Relaxed point defects in Ni3B2O6 (Pnnm)

Each is one defect in a periodic cell, named by the atoms that it adds and removes. Nearby atoms may have rearranged, and its site needn't be the most stable one. Unless it was free, the lattice is the bulk crystal's, which may come from another functional.

One O vacancy (B24Ni36O71), relaxed in r2SCAN:
131
Lattice="-8.8977 5.399 0.0081 -4.4563 -5.399 8.2801 17.7953 5.399 -0.0161" pbc="T T T"
B -2.033 1.374 0.008
O 5.524 1.738 0.007
O -5.543 3.641 0.006
O 3.36 3.638 0.01
O -1.111 3.661 0.01
B 2.037 4.015 0.007
B -2.435 4.051 0.009
Ni -8.894 5.394 0.015
Ni -0.005 5.397 0
Ni 4.448 5.395 -0.004
B -2.048 6.764 0.011
B 2.409 6.764 -0.002
O 14.442 7.145 -0.013
B 2.448 1.301 0.083
O 1.15 1.721 0.089
Ni -4.533 5.441 0.125
O 14.676 4.306 1.15
O 7.565 6.482 1.149
O -1.327 1.086 1.172
O -7.569 4.303 1.166
O -3.138 4.323 1.182
O 1.328 4.308 1.167
O 5.777 4.31 1.152
O 10.228 4.307 1.153
O -1.333 6.484 1.17
O 3.119 6.485 1.164
O 12.014 6.481 1.153
Ni -4.445 2.692 1.523
Ni -0.003 2.703 1.53
Ni 4.43 2.668 1.49
Ni 8.902 2.699 1.508
Ni 4.452 8.097 1.517
Ni 8.895 8.095 1.513
Ni 2.306 0.079 2.447
Ni -2.228 -0.006 2.624
Ni -2.226 5.397 2.626
Ni 2.219 5.401 2.621
Ni 6.665 5.4 2.611
Ni 11.115 5.399 2.613
O 0.911 1.606 2.95
O 5.343 1.616 2.94
O -0.904 -1.623 2.978
O -3.558 1.606 2.98
O 9.79 1.611 2.969
O -5.344 3.796 2.958
O -0.898 3.787 2.977
O 3.553 3.782 2.957
O 8.001 3.789 2.963
O 12.449 3.787 2.967
O 5.341 7.012 2.982
O 9.781 7.004 2.966
Ni -2.226 -2.699 4.15
B -0.185 -1.329 4.14
O -3.32 -0.953 4.147
O 1.124 -0.942 4.127
O -5.591 0.96 4.146
O -1.125 0.952 4.125
O 3.313 0.954 4.069
O 7.761 0.958 4.133
B -4.27 1.332 4.145
B 0.201 1.315 4.117
B 4.63 1.335 4.102
B 9.081 1.334 4.135
Ni -6.684 2.72 4.124
Ni -2.226 2.696 4.142
Ni 2.222 2.701 4.124
Ni 6.669 2.703 4.122
Ni 11.119 2.702 4.134
B -4.64 4.074 4.125
B -0.188 4.068 4.142
B 4.26 4.066 4.124
B 8.707 4.072 4.129
B 13.156 4.069 4.133
O -3.317 4.447 4.136
O 1.13 4.449 4.14
O 5.578 4.45 4.128
O 10.026 4.448 4.133
O 7.759 6.348 4.144
O 3.315 6.353 4.145
B 4.636 6.73 4.149
B -8.717 1.334 4.152
O -5.347 -1.608 5.315
O -0.9 -1.609 5.308
O -8.01 1.624 5.314
O -3.558 1.61 5.31
O 0.899 1.613 5.286
O 5.327 1.611 5.274
O 9.789 1.617 5.3
O -5.348 3.794 5.291
O -0.898 3.789 5.305
O 3.55 3.788 5.289
O 7.995 3.792 5.294
O 5.345 7.007 5.318
Ni 2.218 -0.003 5.62
Ni 6.668 0.002 5.646
Ni -6.687 0.007 5.671
Ni -2.224 -0.004 5.657
Ni 2.229 5.403 5.657
Ni 6.679 5.392 5.659
Ni 4.436 2.696 6.745
Ni -4.46 -2.699 6.779
Ni -0.004 -2.693 6.764
Ni -4.465 2.702 6.757
Ni -0.006 2.695 6.752
Ni 8.89 2.715 6.756
O -7.599 -1.059 7.134
O -3.125 -1.107 7.119
O 1.323 -1.088 7.101
O 5.771 -1.088 7.102
O -5.799 1.097 7.122
O -1.338 1.082 7.113
O 3.108 1.087 7.095
O 7.559 1.092 7.102
O 12.024 1.098 7.109
O 1.325 4.315 7.107
O 5.77 4.308 7.098
O -10.224 1.068 7.2
O 3.35 -1.748 8.269
B 2.031 -1.366 8.268
B 6.481 -1.37 8.267
Ni 4.441 -0.001 8.266
Ni 8.89 0 8.264
B 2.401 1.365 8.262
B 6.851 1.368 8.268
O -3.367 1.742 8.277
O 1.082 1.746 8.268
O 5.53 1.747 8.267
O -1.098 3.648 8.274
O 3.351 3.653 8.27
B 2.031 4.03 8.272
B 6.48 4.028 8.262
